Relaxed surfaces of SBF7 (I-42m)

Miller indices refer to the conventional cell with roughly a = 13.3 Å, c = 8.5 Å. A slab's termination, or an adsorbate's site, needn't be the most stable one. Unless it was free, the lattice is the bulk crystal's, which may come from another functional.

A (411) slab (16 B, 112 F and 16 S atoms), relaxed in r2SCAN+rVV10 with the first 91 atoms held:
144
Lattice="15.3876 0 0 -1.0977 15.3491 0 0 0 29.5829" pbc="T T F"
F 1.573 0.736 10.899
F 7.304 7.02 11.025
F 5.943 3.099 11.235
F 2.155 14.574 11.203
F 3.679 1.463 11.443
F 1.01 3.31 11.393
B 9.008 1.51 11.478
F 1.391 12.109 11.581
S 0.255 13.127 11.635
F 13.719 14.685 11.946
F -0.863 12.128 11.972
S 0.059 2.323 12.087
F 8.362 2.518 12.233
F 8.223 5.281 12.205
F 5.964 5.59 12.212
B 7.204 6.263 12.161
F 11.461 14.778 12.24
F 12.046 4.537 12.309
F 9.826 0.777 12.364
F 2.434 8.521 12.69
S 6.03 3.227 12.763
F 4.688 8.14 12.782
F 14.649 3.365 12.867
B 12.7 14.919 12.901
F 4.554 3.541 12.998
F 5.943 1.724 13.071
F 0.508 13.601 13.074
F 1.01 1.936 13.229
F 13.931 0.903 13.344
F 7.337 7.064 13.315
F 3.232 6.088 13.47
B 11.759 4.464 13.689
S 3.552 8.479 13.744
F 1.498 4.63 13.813
F 10.367 4.672 13.844
F 3.805 9.993 13.792
F 12.801 14.042 13.947
F 0.71 10.956 13.97
F 12.046 3.161 14.148
F 14.736 7.034 14.18
F 9.804 7.245 14.338
B 2.414 5.445 14.423
F 12.473 5.399 14.389
F 11.282 0.695 14.526
S 10.146 1.713 14.58
F 9.028 0.715 14.918
F 8.223 3.271 14.891
S 8.852 6.259 15.032
B 0.61 10.199 15.106
F 5.964 3.364 15.186
F 1.767 6.454 15.178
F 1.629 9.217 15.15
F -0.63 9.525 15.157
F 3.232 4.712 15.309
F 5.452 8.472 15.254
F 11.228 12.457 15.636
S 14.823 7.163 15.708
F 13.482 12.076 15.727
B 7.204 3.505 15.846
F 8.055 7.301 15.812
F 13.348 7.477 15.943
F 10.399 2.187 16.019
F 14.736 5.66 16.016
F 9.804 5.871 16.174
F 7.337 4.839 16.289
F 0.743 11 16.26
F 12.026 10.024 16.415
B 5.164 8.399 16.634
S 12.346 12.414 16.689
F 12.599 13.929 16.737
F 3.773 8.607 16.79
F 10.292 8.565 16.758
F 7.304 2.629 16.893
F 9.504 14.891 16.915
F 5.452 7.096 17.093
F 8.142 10.97 17.125
F 5.879 9.335 17.334
F 3.21 11.181 17.283
B 11.207 9.381 17.368
F 4.688 4.631 17.472
S 3.552 5.649 17.525
F 1.629 7.207 17.836
F 2.434 4.65 17.863
S 2.258 10.194 17.977
F 14.758 7.3 18.131
F 10.561 10.389 18.123
F 10.422 13.152 18.096
F 8.164 13.461 18.102
B 9.403 14.134 18.051
F 14.245 12.408 18.199
F 12.026 8.648 18.254
F 0.221 0.638 6.833
F 2.468 0.274 6.92
F -0.043 13.598 7.619
S 1.331 0.596 7.9
F 1.584 2.117 7.922
F 13.608 12.126 7.928
F 13.883 3.053 8.082
F 11.452 14.512 8.299
B -0.879 12.924 8.549
B 13.799 2.316 9.218
F 14.825 1.33 9.273
F 12.565 1.62 9.296
F 13.862 13.933 9.316
F 3.245 0.6 9.361
F -0.053 12.197 9.44
F 11.267 4.199 9.841
F 9.014 4.557 9.758
S 11.542 14.648 9.83
F 11.441 13.138 10.127
F 10.057 14.945 10.051
F 13.935 3.116 10.375
F 9.855 2.181 10.548
B 2.968 0.529 10.746
F 8.118 0.709 10.838
S 10.131 4.518 10.817
F 10.379 6.041 10.838
S 8.245 11.103 18.653
B 0.608 7.455 18.793
F 1.48 11.254 18.759
F 6.767 11.425 18.895
F 3.807 6.1 18.975
F 8.147 9.602 18.964
F 3.22 9.825 19.123
F 0.744 8.816 19.185
F 9.543 14.928 19.214
B 13.959 12.337 19.58
F 12.561 12.552 19.727
F 0.715 6.624 19.861
F 14.216 11.013 20.023
F 12.008 15.107 20.213
F -0.71 13.244 20.291
F 13.468 8.572 20.422
S 12.337 9.604 20.452
F 11.223 8.599 20.805
F 10.435 11.149 20.752
S 11.054 14.102 20.89
F 8.179 11.251 21.056
B 9.419 11.383 21.723
F 10.268 15.158 21.68
F 12.591 10.072 21.898
F 12.01 13.734 22.041
F 9.561 12.735 22.135
F 9.531 10.525 22.765

A (301) slab (12 B, 84 F and 12 S atoms), relaxed in r2SCAN+rVV10 with the first 54 atoms held:
108
Lattice="13.0059 0 0 6.503 13.946 0 0 0 27.8291" pbc="T T F"
F 12.505 5.903 10.788
F 7.689 12.763 10.797
F 11.82 0.077 11.461
F 9.094 11.094 11.506
B 11.379 6.28 11.55
S 14.676 6.562 11.651
F 11.533 9.734 11.712
F 10.881 2.13 11.769
F 3.095 0.329 11.918
F 16.101 6.947 12.076
F 10.881 5.145 12.225
S 1.67 0.714 12.343
F 18.036 11.487 12.282
B 11.379 0.995 12.443
F 11.82 7.199 12.533
F 15.597 10.127 12.488
F 15.131 4.678 13.112
F 9.911 8.978 13.147
F 10.415 0.435 13.238
F 12.505 1.373 13.206
F 14.192 8.458 13.197
S 11.336 9.547 13.224
F 13.507 10.631 13.281
F 2.071 1.781 13.359
B 14.633 9.789 13.4
F 7.976 13.518 13.353
F 10.935 10.988 13.53
F 10.935 3.564 14.299
B 14.633 4.763 14.429
F 7.976 1.033 14.476
F 13.507 3.921 14.548
F 15.077 12.771 14.47
F 3.912 0.171 14.591
S 11.336 5.005 14.605
F 14.192 6.093 14.632
F 12.505 13.178 14.623
F 9.911 5.573 14.682
F 15.131 9.874 14.717
F 2.591 4.424 15.341
F 11.82 7.352 15.296
B 11.379 13.556 15.386
F 5.03 3.064 15.547
S 14.676 13.838 15.486
F 10.881 9.406 15.604
F 16.101 7.604 15.753
F 9.598 0.277 15.911
F 11.533 4.817 16.117
F 10.881 12.421 16.06
S 14.676 7.99 16.178
F 9.094 3.457 16.324
B 11.379 8.271 16.279
F 5.317 0.529 16.369
F 7.689 1.788 17.032
F 12.505 8.649 17.041
F 8.58 12.215 6.828
F 1.471 0.465 6.852
F 16.946 13.536 6.936
F 6.04 12.603 6.989
B 17.894 12.978 7.728
F 11.53 2.465 7.884
S 8.158 13.266 7.865
F 9.593 13.65 8.275
F 17.41 11.836 8.409
F 2.573 2.856 8.659
F 18.335 13.895 8.725
F 9.91 1.709 9.31
F 8.635 11.364 9.272
F 1.186 1.175 9.385
S 11.343 2.27 9.4
F 13.485 3.341 9.459
B 1.626 2.516 9.571
F 10.926 3.713 9.693
F 17.452 10.248 10.451
F 15.094 5.505 10.628
F 14.498 7.706 10.636
B 8.135 11.431 10.593
F 7.006 10.592 10.699
F 10.422 6.835 10.757
S 17.849 11.692 10.77
F 16.421 12.25 10.846
F 2.115 2.607 10.893
F 15.121 11.945 16.936
F 3.415 2.301 16.983
S 4.843 2.86 17.059
F 7.006 3.96 17.13
F 10.422 7.716 17.073
B 8.135 3.12 17.236
F 14.498 6.845 17.193
F 15.094 9.046 17.201
F 4.446 4.304 17.378
F 10.926 10.839 18.136
B 14.632 12.035 18.258
F 13.485 11.21 18.37
S 11.343 12.281 18.429
F 14.192 13.376 18.444
F 9.91 12.842 18.52
F 8.635 3.187 18.557
F 5.329 0.657 19.104
F 15.579 11.696 19.17
F 4.404 2.716 19.421
F 9.593 0.901 19.554
F 11.53 12.086 19.945
S 8.158 1.285 19.964
B 4.888 1.573 20.101
F 6.04 1.948 20.84
F 3.94 1.015 20.893
F 7.974 0.14 20.977
F 8.58 2.337 21.001
